Relaxed structures from a DFT study of the aqueous cleavage of the Si-C bond of Si(OH)3-CH2NH2 (a cluster model of a low-k film, as made or after a plasma) by water; 3 further explicit waters

They can include metastable forms and fragments. Learned potentials proposed many of the starting structures.

The reactants' complex (1 C, 15 H, 1 N, 7 O and 1 Si atoms, singlet), relaxed in B3LYP-D4 in a continuum of water:
25
pbc="F F F"
N 0.175 0.523 1.969
C -0.506 1.665 1.279
Si -0.866 1.361 -0.564
O -1.604 2.741 -1.124
O -2.11 0.269 -0.657
O 0.455 0.943 -1.343
O -1.159 -1.788 0.93
O 0.38 -1.253 -2.8
O 2.287 -0.085 0.193
O 1.057 -2.53 -0.438
H 0.315 0.707 2.969
H 1.106 0.331 1.539
H -1.44 1.87 1.821
H 0.142 2.547 1.393
H -1.02 3.456 -1.416
H -1.937 -0.567 -0.168
H 0.363 -0.384 -2.288
H -0.373 -2.174 0.455
H -1.628 -2.53 1.339
H 1.671 0.367 -0.474
H -0.533 -1.392 -3.094
H -0.371 -0.358 1.875
H 3.166 0.304 0.076
H 1.646 -1.805 -0.133
H 0.785 -2.219 -1.336

The products' complex (1 C, 15 H, 1 N, 7 O and 1 Si atoms, singlet), relaxed in B3LYP-D4 in a continuum of water:
25
pbc="F F F"
N 1.868 -0.089 -0.297
C 2.481 -1.284 -0.919
Si -1.513 -1.017 0.813
O -0.087 -0.668 1.411
O -2.678 0.131 1.033
O -2.261 -2.352 1.448
O 0.237 1.848 2.205
O -0.254 1.067 -1.937
O -1.318 -1.252 -0.839
O -1.516 2.501 0.157
H 2.569 0.495 0.171
H 1.385 0.494 -1.001
H 2.952 -1.894 -0.137
H 3.235 -0.977 -1.655
H 1.694 -1.865 -1.414
H -2.404 1.03 0.728
H -1.73 -3.158 1.515
H 1.173 2.052 2.058
H -0.699 0.213 -1.727
H -0.37 1.2 -2.89
H 1.111 -0.357 0.424
H -2.101 -1.558 -1.322
H 0.138 0.879 1.959
H -0.83 2.423 0.862
H -1.082 2.141 -0.646

An intermediate (1 C, 15 H, 1 N, 7 O and 1 Si atoms, singlet), relaxed in B3LYP-D4 in a continuum of water:
25
pbc="F F F"
N 2.105 -0.038 -0.353
C 1.368 -0.823 0.682
Si -0.14 0.11 1.422
O -0.344 0.16 3.104
O 0.835 1.596 1.39
O -1.323 0.897 0.467
O -0.667 2.179 -1.828
O 0.349 -0.311 -2.537
O -1.047 -1.434 1.368
O -1.299 -2.151 -1.23
H 2.162 0.944 -0.047
H 3.052 -0.392 -0.527
H 1.106 -1.789 0.235
H 2.068 -1.021 1.509
H 0.075 0.938 3.498
H 0.326 2.417 1.424
H -2.067 0.322 0.236
H -1.487 2.504 -2.228
H -0.94 1.787 -0.958
H 1.572 -0.071 -1.256
H -0.075 0.571 -2.426
H -1.277 -1.926 -0.259
H -1.85 -1.445 1.908
H -2.23 -2.075 -1.486
H -0.271 -0.947 -2.107
